Relaxed point defects in LiTlZn2S4 (I-42m)

Each is one defect in a periodic cell, named by the atoms that it adds and removes. Nearby atoms may have rearranged, and its site needn't be the most stable one. Unless it was free, the lattice is the bulk crystal's, which may come from another functional.

Li in place of one Tl atom (Li7S24Tl5Zn12, charge -1, atomic moments summing to 0.7 μB), relaxed in r2SCAN+rVV10:
48
Lattice="2.7402 -8.2207 -5.6186 2.7402 8.2207 -5.6186 8.2207 -2.7402 5.6186" pbc="T T T"
Zn 5.519 -2.69 -8.403
Zn 8.187 -0.034 -8.413
Zn 5.46 2.695 -8.401
S 4.041 -4.026 -7.14
S 6.809 -1.311 -7.114
S 4.171 1.318 -7.107
Tl 5.491 -5.456 -5.623
Li 2.813 -2.668 -5.592
Li 8.141 -2.652 -5.633
Li 5.487 0.006 -5.566
Li 2.814 2.636 -5.626
Li 8.152 2.66 -5.603
Tl 5.476 5.447 -5.626
S 4.134 -1.336 -4.154
S 4.055 -6.911 -4.133
S 6.917 -4.019 -4.101
S 12.392 -4.041 -4.132
S 9.528 -1.434 -4.106
S 6.841 1.346 -4.137
S 4.033 4.033 -4.102
Zn 5.514 2.674 -2.85
Zn 8.222 -5.466 -2.813
Zn 5.421 -2.675 -2.844
Zn 10.999 -2.693 -2.778
Zn 2.791 -0.059 -2.843
Zn 8.181 0.043 -2.836
Zn 10.971 2.721 -2.801
Zn 8.204 5.465 -2.812
S 9.649 -9.662 -1.516
S 6.786 -6.782 -1.522
S 4.188 -4.182 -1.518
S 9.666 -4.177 -1.511
S 1.303 -1.307 -1.507
S 6.789 -1.308 -1.492
S 4.166 1.304 -1.498
S 9.686 1.263 -1.493
S 6.743 4.185 -1.507
Tl 8.218 -8.202 0.011
Tl 8.209 -2.754 0.005
Li 0.005 0.004 -0.01
Li 5.475 -0.003 -0.01
Tl 8.223 2.742 -0.018
S 9.69 -6.773 1.503
S 6.763 -4.215 1.513
S 4.173 -1.31 1.499
S 9.654 -1.324 1.521
S 6.781 1.301 1.497
Zn 8.23 0 2.807

Zn in place of one S atom (Li6S23Tl6Zn13, charge +2), loosely relaxed in r2SCAN+rVV10:
48
Lattice="2.7402 -8.2207 -5.6186 2.7402 8.2207 -5.6186 8.2207 -2.7402 5.6186" pbc="T T T"
Zn 5.872 0.349 -8.845
Zn 5.429 -2.959 -8.368
S 4.268 1.4 -7.392
S 6.878 -1.224 -7.335
S 4.107 -4.158 -6.975
Li 2.829 -2.643 -5.768
Li 2.808 2.735 -5.684
Li 8.09 -2.846 -5.613
Tl 5.466 5.516 -5.58
Tl 5.556 0.1 -5.403
Tl 4.944 -6.053 -5.113
S 6.728 -4.199 -4.203
S 9.48 -1.399 -4.214
S 12.502 -4.014 -4.1
S 4.062 -1.398 -4.144
S 4.071 4.023 -4.122
S 6.95 1.581 -4.015
Zn 8.23 -5.367 -2.924
Zn 10.842 -2.754 -2.943
Zn 5.574 -2.722 -2.88
Zn 8.273 0.045 -2.82
Zn 2.844 0.098 -2.788
Zn 6.004 -8.442 -2.611
Zn 2.556 -4.955 -2.65
Zn 5.389 2.768 -2.638
S 9.686 -9.586 -1.605
S 9.659 -4.12 -1.568
S 1.395 -1.309 -1.579
S 6.821 -1.254 -1.574
S 9.769 1.338 -1.568
S 6.86 -6.706 -1.513
S 4.246 -4.099 -1.488
S 6.82 4.273 -1.52
S 4.071 1.378 -1.357
Li 10.748 5.252 -0.369
Li 5.57 0.109 -0.095
Tl 8.191 2.688 -0.14
Tl 8.286 -8.228 -0.025
Li 5.495 -5.469 -0.01
Tl 8.266 -2.641 -0.031
S 9.673 -6.639 1.36
S 6.822 -4.137 1.426
S 4.322 -1.295 1.384
S 9.743 -1.263 1.465
S 6.876 1.37 1.492
Zn 8.24 -5.387 2.727
Zn 5.557 -2.745 2.746
Zn 8.355 0.09 2.791

Zn in place of one S atom (Li6S23Tl6Zn13, charge +4), relaxed in r2SCAN+rVV10:
48
Lattice="2.7402 -8.2207 -5.6186 2.7402 8.2207 -5.6186 8.2207 -2.7402 5.6186" pbc="T T T"
Zn 5.391 -2.983 -8.616
Zn 5.339 -0.155 -8.273
Zn 8.661 -0.357 -8.102
Zn 5.147 3.211 -8.134
S 3.995 -4.058 -7.159
S 6.837 -1.394 -7.168
S 4.14 1.379 -7.181
Tl 5.826 -5.197 -5.943
Li 8.227 -2.742 -5.534
Tl 5.557 0.088 -5.17
S 12.363 -4.052 -4.153
S 9.502 -1.359 -4.168
S 4.097 3.97 -4.189
S 6.894 -4.045 -4.058
S 3.992 -1.465 -4.112
S 7.106 1.577 -4.045
Zn 10.696 -2.793 -2.9
Zn 8.248 -5.515 -2.821
Zn 5.456 -2.692 -2.776
Zn 2.708 0.033 -2.83
Zn 5.557 2.805 -2.819
Zn 8.305 0.012 -2.745
S 4.263 1.271 -1.579
S 9.653 -9.594 -1.528
S 6.793 -6.774 -1.509
S 4.197 -4.16 -1.493
S 9.61 -4.187 -1.508
S 1.364 -1.286 -1.508
S 6.804 -1.271 -1.543
S 9.763 1.34 -1.519
S 6.769 4.282 -1.499
Li 10.734 5.274 -0.287
Tl 8.045 2.57 -0.214
Li 5.535 -5.44 -0.054
Li 10.995 -5.417 -0.086
Tl 8.285 -8.172 0.022
Tl 2.759 -2.697 0.028
Tl 8.186 -2.716 -0.006
Li 5.538 0.015 -0.028
Li 10.935 -0.02 -0.009
S 9.668 -6.637 1.443
S 6.769 -4.159 1.485
S 4.272 -1.3 1.451
S 9.685 -1.308 1.455
S 6.807 1.295 1.506
Zn 8.249 -0.062 2.741
Zn 8.217 -5.366 2.779
Zn 5.546 -2.734 2.793

Zn in place of one Li atom (Li5S24Tl6Zn13, charge +1), loosely relaxed in r2SCAN+rVV10:
48
Lattice="2.7402 -8.2207 -5.6186 2.7402 8.2207 -5.6186 8.2207 -2.7402 5.6186" pbc="T T T"
Zn 5.507 -2.734 -8.442
Zn 8.221 -0.023 -8.433
Zn 5.447 2.75 -8.435
S 4.039 -4.007 -7.14
S 6.903 -1.423 -7.138
S 4.04 1.434 -7.146
Tl 5.523 -5.416 -5.669
Li 8.203 -2.733 -5.639
Tl 5.462 0.005 -5.603
Tl 10.902 0.062 -5.573
Tl 5.531 5.421 -5.571
S 4.027 -6.921 -4.164
S 12.406 -4.028 -4.165
S 6.92 -4.029 -4.111
S 4.019 -1.438 -4.096
S 9.502 -1.446 -4.128
S 6.924 1.441 -4.121
S 4.029 4.021 -4.118
Zn 8.225 -5.473 -2.817
Zn 5.476 -2.728 -2.808
Zn 10.945 -2.717 -2.817
Zn 2.75 0.027 -2.799
Zn 8.204 -0.01 -2.815
Zn 5.483 2.728 -2.818
Zn 10.926 2.738 -2.793
Zn 8.229 5.447 -2.791
S 9.672 -9.658 -1.456
S 6.771 -6.777 -1.534
S 4.172 -4.187 -1.528
S 9.668 -4.178 -1.527
S 1.296 -1.293 -1.459
S 6.776 -1.302 -1.503
S 4.194 1.298 -1.493
S 9.657 1.278 -1.507
S 6.768 4.175 -1.503
Li 5.479 -5.479 -0.012
Li 10.958 -5.464 -0.007
Tl 8.227 -2.739 -0.012
Li 5.484 -0.014 0.007
Li 10.957 -0.025 -0.009
Tl 8.176 2.683 -0.039
S 9.655 -6.746 1.513
S 6.786 -4.179 1.508
S 4.203 -1.313 1.527
S 9.659 -1.308 1.518
S 6.781 1.283 1.524
Zn 8.253 0.006 2.812
Zn 8.221 -2.738 5.612

Zn in place of one Tl atom (Li6S24Tl5Zn13, charge -1), loosely relaxed in r2SCAN+rVV10:
48
Lattice="2.7402 -8.2207 -5.6186 2.7402 8.2207 -5.6186 8.2207 -2.7402 5.6186" pbc="T T T"
Zn 8.163 -0.031 -8.353
Zn 5.463 2.687 -8.351
Zn 5.513 -2.682 -8.349
S 4.036 -4.05 -7.123
S 6.838 -1.351 -7.006
S 4.139 1.358 -7.008
Tl 5.483 -5.493 -5.615
Li 2.773 -2.721 -5.587
Li 8.21 -2.718 -5.641
Zn 5.485 0 -5.624
Tl 10.962 0 -5.596
Li 2.767 2.727 -5.647
Li 8.173 2.713 -5.619
Tl 5.475 5.475 -5.621
S 4.136 -1.345 -4.232
S 6.829 1.35 -4.227
S 4.041 -6.926 -4.1
S 6.927 -4.046 -4.112
S 12.41 -4.037 -4.105
S 9.551 -1.459 -4.079
S 4.021 4.073 -4.092
Zn 5.449 -2.679 -2.884
Zn 2.801 -0.032 -2.89
Zn 8.165 0.03 -2.881
Zn 5.497 2.68 -2.887
Zn 8.224 -5.482 -2.808
Zn 8.205 5.468 -2.812
Zn 11.027 -2.708 -2.73
S 9.653 -9.67 -1.511
S 6.793 -6.783 -1.5
S 9.662 -4.19 -1.502
S 4.194 -4.142 -1.534
S 1.326 -1.293 -1.547
S 6.771 -1.292 -1.519
S 4.177 1.293 -1.522
S 9.639 1.294 -1.537
S 6.765 4.147 -1.534
Tl 8.209 -2.735 -0.02
Li 0.019 -0.01 -0.014
Li 5.461 -0.009 0.002
Tl 8.234 2.752 0.002
S 9.682 -6.803 1.534
S 6.772 -4.188 1.497
S 4.151 -1.294 1.536
S 9.653 -1.303 1.495
S 6.784 1.294 1.503
Zn 8.224 -5.486 2.804
Zn 8.228 -0.009 2.809

Tl in place of one S atom (Li6S23Tl7Zn12, charge +1), loosely relaxed in r2SCAN+rVV10:
48
Lattice="2.7402 -8.2207 -5.6186 2.7402 8.2207 -5.6186 8.2207 -2.7402 5.6186" pbc="T T T"
Tl 6.575 1.092 -8.728
Zn 5.493 -2.75 -8.465
Zn 8.761 -0.576 -7.957
Zn 4.902 3.241 -7.929
S 4.06 -3.974 -7.24
S 6.935 -1.532 -7.021
S 3.931 1.401 -7.01
Tl 4.997 -5.987 -5.743
Li 8.136 -2.967 -5.494
Tl 11.003 -0.074 -5.543
Tl 5.534 0.019 -5.452
S 6.692 -4.295 -4.208
S 4.028 -1.482 -4.189
S 12.533 -3.885 -4.143
S 9.492 -1.467 -4.107
S 7.013 1.516 -4.127
S 4.104 4.102 -4.148
Zn 8.168 -5.471 -2.945
Zn 5.51 -2.821 -2.947
Zn 2.856 0.062 -2.9
Zn 10.921 -2.786 -2.828
Zn 8.233 0.026 -2.794
Zn 5.544 2.823 -2.805
S 4.26 1.352 -1.655
S 9.687 -9.555 -1.587
S 9.617 -4.229 -1.585
S 1.384 -1.271 -1.602
S 6.758 -1.336 -1.611
S 6.835 -6.848 -1.507
S 4.125 -4.162 -1.51
S 9.708 1.362 -1.535
S 6.859 4.298 -1.536
Li 5.552 0.111 -0.175
Li 5.51 -5.476 -0.074
Li 11.005 -5.477 -0.141
Tl 8.275 -2.68 -0.101
Tl 2.754 -2.623 0.028
Tl 8.279 2.842 -0.025
Li 10.894 0.076 0.074
S 6.809 -4.149 1.4
S 4.322 -1.246 1.42
S 6.817 1.372 1.382
S 9.653 -6.706 1.456
S 9.642 -1.294 1.482
Zn 5.604 -2.737 2.743
Zn 8.255 0.14 2.719
Zn 8.191 -5.381 2.754
Li 8.197 -2.756 5.349

Tl in place of one S atom (Li6S23Tl7Zn12, charge +3), loosely relaxed in r2SCAN+rVV10:
48
Lattice="2.7402 -8.2207 -5.6186 2.7402 8.2207 -5.6186 8.2207 -2.7402 5.6186" pbc="T T T"
Zn 5.466 -2.712 -8.522
Zn 5.221 3.084 -8.071
Zn 8.537 -0.331 -8.03
S 4.016 -3.97 -7.157
S 4.096 1.389 -7.159
S 6.863 -1.475 -7.094
Tl 5.805 -5.088 -5.896
Li 2.811 -2.633 -5.625
Li 2.783 2.723 -5.64
Li 8.246 -2.718 -5.549
Tl 10.948 0.018 -5.504
Tl 5.553 0.077 -5.516
Tl 5.488 5.455 -5.534
Tl 3.472 -7.478 -4.867
S 12.425 -3.993 -4.205
S 4.071 -1.382 -4.088
S 9.52 -1.405 -4.057
S 7.001 1.499 -4.064
S 4.056 4.018 -4.087
S 6.92 -4.035 -4.013
Zn 10.952 -2.76 -2.837
Zn 5.487 -2.633 -2.768
Zn 2.777 0.062 -2.815
Zn 5.564 2.79 -2.797
Zn 8.248 -5.495 -2.74
Zn 8.273 0.06 -2.74
S 9.678 -4.167 -1.503
S 4.235 -4.131 -1.461
S 6.818 -1.244 -1.473
S 4.232 1.34 -1.489
S 9.74 1.388 -1.474
S 9.7 -9.624 -1.431
S 6.782 -6.769 -1.442
S 1.369 -1.24 -1.444
S 6.842 4.225 -1.45
Li 9.973 4.462 -1.022
Tl 8.277 -2.686 -0.001
Li 5.503 0.025 -0.001
Li 5.531 -5.422 0.072
Tl 8.099 2.589 0.061
S 9.757 -6.721 1.477
S 9.709 -1.262 1.518
S 4.205 -1.249 1.502
S 6.852 -4.11 1.568
S 6.747 1.245 1.59
Zn 8.311 -5.46 2.761
Zn 5.479 -2.685 2.78
Zn 8.272 -0.03 2.816

Tl in place of one S atom (Li6S23Tl7Zn12, charge +2, atomic moments summing to 0.6 μB), loosely relaxed in r2SCAN+rVV10:
48
Lattice="2.7402 -8.2207 -5.6186 2.7402 8.2207 -5.6186 8.2207 -2.7402 5.6186" pbc="T T T"
Zn 5.468 -2.771 -8.5
Zn 8.573 -0.292 -8.054
Zn 5.227 3.103 -8.08
S 4.046 -3.945 -7.155
S 6.87 -1.422 -7.16
S 4.087 1.395 -7.193
Li 2.766 2.724 -5.659
Li 8.201 -2.748 -5.642
Li 2.847 -2.641 -5.644
Tl 5.494 5.471 -5.554
Tl 5.484 -5.407 -5.544
Tl 10.966 0.014 -5.521
Tl 5.548 0.071 -5.534
Tl 3.405 -7.625 -4.625
S 12.344 -4.094 -4.201
S 4.087 -1.382 -4.089
S 9.499 -1.423 -4.112
S 6.992 1.511 -4.093
S 4.065 4.023 -4.13
S 6.987 -3.975 -4.029
Zn 10.926 -2.769 -2.867
Zn 8.253 -5.426 -2.767
Zn 5.563 -2.633 -2.8
Zn 2.848 0.106 -2.791
Zn 8.273 0.06 -2.787
Zn 5.538 2.799 -2.789
S 9.699 -4.151 -1.479
S 4.251 -4.114 -1.486
S 6.839 -1.216 -1.469
S 4.261 1.383 -1.499
S 9.729 1.39 -1.506
S 6.872 4.228 -1.49
S 9.736 -9.625 -1.41
S 6.811 -6.745 -1.446
S 1.377 -1.215 -1.448
Li 9.986 4.47 -0.958
Tl 8.307 -2.647 -0.004
Li 5.486 0.05 -0.037
Tl 8.04 2.543 0.032
Li 5.533 -5.408 0.055
S 9.749 -6.706 1.472
S 6.868 -4.091 1.543
S 4.23 -1.25 1.491
S 9.719 -1.243 1.537
S 6.715 1.223 1.602
Zn 8.316 -5.426 2.764
Zn 5.526 -2.667 2.786
Zn 8.303 0.033 2.855

Li in place of one Zn atom (Li17S64Tl16Zn31, charge -1), relaxed in r2SCAN+rVV10:
128
Lattice="10.961 10.961 0 -10.961 10.961 0 0 10.961 11.2373" pbc="T T T"
Tl 2.736 8.215 0.006
Tl -2.736 19.179 0.006
Tl -2.698 2.788 0.05
Tl -8.265 13.645 0.053
S -1.304 4.248 1.488
S -4.199 6.794 1.511
S 1.307 6.785 1.52
S -6.763 9.653 1.501
S -1.298 9.664 1.497
S 4.187 9.674 1.496
S -9.66 12.199 1.503
S -4.182 12.262 1.512
S 1.303 12.267 1.508
S 6.777 12.268 1.497
S -6.779 15.143 1.488
S -1.305 15.143 1.499
S 4.18 15.15 1.502
S -4.189 17.737 1.505
S 1.296 17.747 1.507
S -1.309 20.628 1.511
Li -0.001 2.745 2.805
Zn -2.721 5.497 2.785
Zn -0.007 8.216 2.815
Zn 5.478 8.225 2.804
Zn -8.234 10.948 2.785
Zn -2.737 10.958 2.808
Zn 2.751 10.968 2.811
Zn 8.212 10.979 2.834
Zn -5.497 13.71 2.803
Zn -0.004 13.704 2.809
Zn 5.49 13.7 2.804
Zn -8.205 16.435 2.833
Zn -2.746 16.442 2.81
Zn 2.741 16.452 2.809
Zn 0.001 19.195 2.815
Zn 5.477 19.184 2.814
S -1.436 6.928 4.129
S -4.034 9.519 4.112
S 1.445 9.528 4.107
S -6.924 12.397 4.104
S -1.439 12.402 4.119
S 4.045 12.408 4.122
S -9.452 15.006 4.113
S -4.045 15.003 4.112
S 1.438 15.008 4.109
S 6.927 15.012 4.096
S -6.91 17.906 4.118
S -1.444 17.883 4.116
S 4.035 17.89 4.122
S -4.05 20.469 4.107
S 1.437 20.48 4.121
S -1.5 23.364 4.123
Li -2.734 8.227 5.622
Li 2.737 8.229 5.625
Tl -5.485 10.962 5.608
Tl 0.004 10.952 5.627
Li -8.216 13.714 5.618
Li -2.741 13.712 5.621
Li 2.739 13.712 5.622
Li 8.218 13.707 5.619
Tl -10.909 16.392 5.565
Tl -5.495 16.441 5.619
Tl -0.005 16.441 5.626
Tl 5.486 16.429 5.609
Li -2.738 19.197 5.622
Li 2.734 19.196 5.623
Tl -5.467 21.916 5.62
Tl -0.053 21.959 5.563
S -1.448 9.527 7.138
S -4.042 12.403 7.119
S 1.437 12.409 7.128
S -6.919 15 7.137
S -1.442 15.004 7.135
S 4.039 15.008 7.129
S -9.531 17.885 7.118
S -4.041 17.885 7.119
S 1.445 17.883 7.128
S 6.917 17.887 7.119
S -6.922 20.489 7.13
S -1.432 20.487 7.127
S 4.043 20.485 7.129
S -4.045 23.372 7.13
S 1.431 23.354 7.107
S -1.433 25.979 7.116
Zn -2.744 10.975 8.441
Zn -5.47 13.706 8.433
Zn 5.473 13.702 8.435
Zn -2.751 16.442 8.437
Zn 2.735 16.434 8.441
Zn 8.228 16.442 8.414
Zn -8.228 16.453 8.418
Zn -10.958 19.175 8.421
Zn -5.479 19.186 8.428
Zn 0.001 19.195 8.421
Zn 5.483 19.185 8.426
Zn -8.218 21.93 8.439
Zn -2.739 21.918 8.418
Zn 2.727 21.928 8.413
Zn 0.003 24.666 8.404
Zn 0 13.705 8.452
S -1.314 12.274 9.737
S -4.181 15.137 9.736
S 1.312 15.137 9.747
S -6.783 17.746 9.727
S 4.181 17.749 9.724
S -1.294 17.751 9.716
S -9.668 20.621 9.726
S -4.178 20.625 9.736
S 1.303 20.627 9.734
S 6.779 20.622 9.734
S -6.782 23.235 9.729
S -1.297 23.227 9.719
S 4.178 23.221 9.717
S -4.178 26.112 9.727
S 1.299 26.106 9.728
S -1.303 28.705 9.726
Li 0.001 10.967 11.235
Li 5.474 16.445 11.23
Li -5.477 16.451 11.23
Li -0.001 16.459 11.235
Tl -8.221 19.19 11.235
Tl -2.742 19.163 11.236
Li -5.485 21.934 11.23
Li 0.001 21.935 11.232
Li 5.486 21.941 11.229
Tl -2.746 24.651 11.227
Tl 2.746 24.664 11.228
Li -0.001 27.411 11.232
